Relaxed surfaces of Bi2Si2O7 (C2/m)

Miller indices refer to the conventional cell with roughly a = 7.2 Å, b = 9.4 Å, c = 4.8 Å, beta = 100.2°. A slab's termination, or an adsorbate's site, needn't be the most stable one. Unless it was free, the lattice is the bulk crystal's, which may come from another functional.

A (010) slab (6 Bi, 21 O and 6 Si atoms), relaxed in r2SCAN:
33
Lattice="4.7141 0 0 1.2295 6.986 0 0 0 27.3268" pbc="T T F"
Bi 0 0 7.433
O 1.567 1.583 7.709
O 4.377 5.403 7.709
Si 2.377 1.965 9.037
Si 3.567 5.021 9.037
O 3.721 0.965 9.078
O 2.972 3.493 9.09
O 2.222 6.021 9.078
O 1.542 1.702 10.418
O 4.402 5.284 10.418
Bi 0 0 10.918
Bi 0.615 3.493 11.842
O 3.832 1.765 12.321
O 2.111 5.221 12.321
O 2.357 0 13.663
Si 2.947 1.538 13.663
O 1.682 2.58 13.663
O 4.261 4.406 13.663
Si 2.996 5.448 13.663
O 3.832 1.765 15.006
O 2.111 5.221 15.006
Bi 0.615 3.493 15.485
Bi 0 0 16.409
O 1.542 1.702 16.908
O 4.402 5.284 16.908
O 3.721 0.965 18.249
O 2.972 3.493 18.237
O 2.222 6.021 18.249
Si 2.377 1.965 18.29
Si 3.567 5.021 18.29
O 1.567 1.583 19.617
O 4.377 5.403 19.617
Bi 0 0 19.894

A (001) slab (6 Bi, 21 O and 6 Si atoms), relaxed in r2SCAN:
33
Lattice="5.8365 0 0 -1.5261 5.6335 0 0 0 28.3882" pbc="T T F"
Bi 3.609 1.719 7.513
O 2.107 0.533 8.314
O 3.029 3.466 8.42
O 5.417 1.428 8.494
Si 0.825 0.763 9.298
O -1.199 4.964 9.903
Si 3.356 3.929 9.96
O 1.34 1.651 10.564
O 2.072 4.583 10.688
O 4.013 2.686 10.781
Bi 0.343 3.272 11.767
Bi 3.191 1.026 11.993
O 5.28 1.433 13.019
O -0.008 5.345 13.04
O 2.106 2.733 13.105
Si 0.252 0.284 13.855
O 3.566 4.66 14.194
Si 2.569 3.403 14.533
O 0.715 0.954 15.283
O 1.303 3.975 15.348
O 3.377 2.253 15.369
Bi -0.37 2.661 16.395
Bi 2.478 0.415 16.621
O 4.644 1 17.607
O -0.777 4.737 17.7
O 1.481 2.035 17.825
Si 3.776 5.391 18.428
O 2.494 4.356 18.485
Si 1.996 2.924 19.09
O 3.24 2.259 19.894
O 5.629 0.221 19.968
O 0.714 3.154 20.075
Bi 5.049 1.968 20.875

A (110) slab (4 Bi, 14 O and 4 Si atoms), relaxed in r2SCAN:
22
Lattice="4.7141 0 0 0.6147 5.8041 0 0 0 24.4568" pbc="T T F"
O 2.109 1.833 7.456
Bi 0.695 3.475 7.761
O 4.24 5.409 7.843
Si 3.053 0.974 8.422
O 4.219 2.066 8.935
O 1.513 3.966 9.725
O 2.265 0.579 9.849
Si 2.341 5.044 10.629
Bi 4.877 2.257 11.191
O 3.555 4.232 11.375
O 1.371 5.76 11.756
O 3.343 1.644 12.701
O 1.159 3.171 13.082
Bi 4.551 5.147 13.265
Si 2.373 2.359 13.828
O 1.834 1.02 14.608
O 3.201 3.438 14.731
O 5.209 5.338 15.521
Si 1.046 0.626 16.035
O 0.474 1.995 16.614
Bi 4.019 3.929 16.696
O 2.605 5.571 17

A (20-1) slab (8 Bi, 28 O and 8 Si atoms), relaxed in r2SCAN:
44
Lattice="7.1057 0 0 1.0583 7.0265 0 0 0 26.7409" pbc="T T F"
O 6.01 5.084 7.149
Bi 4.558 0.117 7.229
O 3.69 6.957 7.793
O 6.588 2.608 8.319
Si 5.985 4.084 8.411
O 4.449 3.978 9.009
O 4.89 0.095 9.366
O 6.987 4.794 9.607
Bi 3.646 6.739 9.927
O 2.76 1.929 9.962
O 0.285 0.101 10.069
Si 7.053 6.307 10.249
Si 3.852 3.114 10.312
Bi 7.399 2.384 10.436
O 5.177 2.519 11.07
O 2.992 4.268 11.072
O 6.604 6.228 11.795
O 3.344 6.986 12.532
O 0.552 1.956 12.751
Bi 2.873 4.867 13.197
O 5.078 4.629 13.323
Si 1.878 1.278 13.382
O 3.076 2.389 13.418
Si 6.275 5.739 13.359
Bi 5.28 2.151 13.544
O 7.601 5.061 13.99
O 4.809 0.031 14.209
O 1.549 0.789 14.946
O 5.161 2.749 15.669
O 2.977 4.499 15.671
Bi 0.755 4.633 16.305
Si 4.302 3.903 16.429
Si 1.101 0.711 16.492
O 7.869 6.916 16.672
Bi 4.508 0.279 16.814
O 5.393 5.088 16.779
O 1.167 2.223 17.134
O 3.263 6.922 17.375
O 3.704 3.039 17.732
Si 2.168 2.933 18.33
O 1.566 4.409 18.422
O 4.463 0.06 18.948
Bi 3.595 6.9 19.512
O 2.144 1.933 19.592
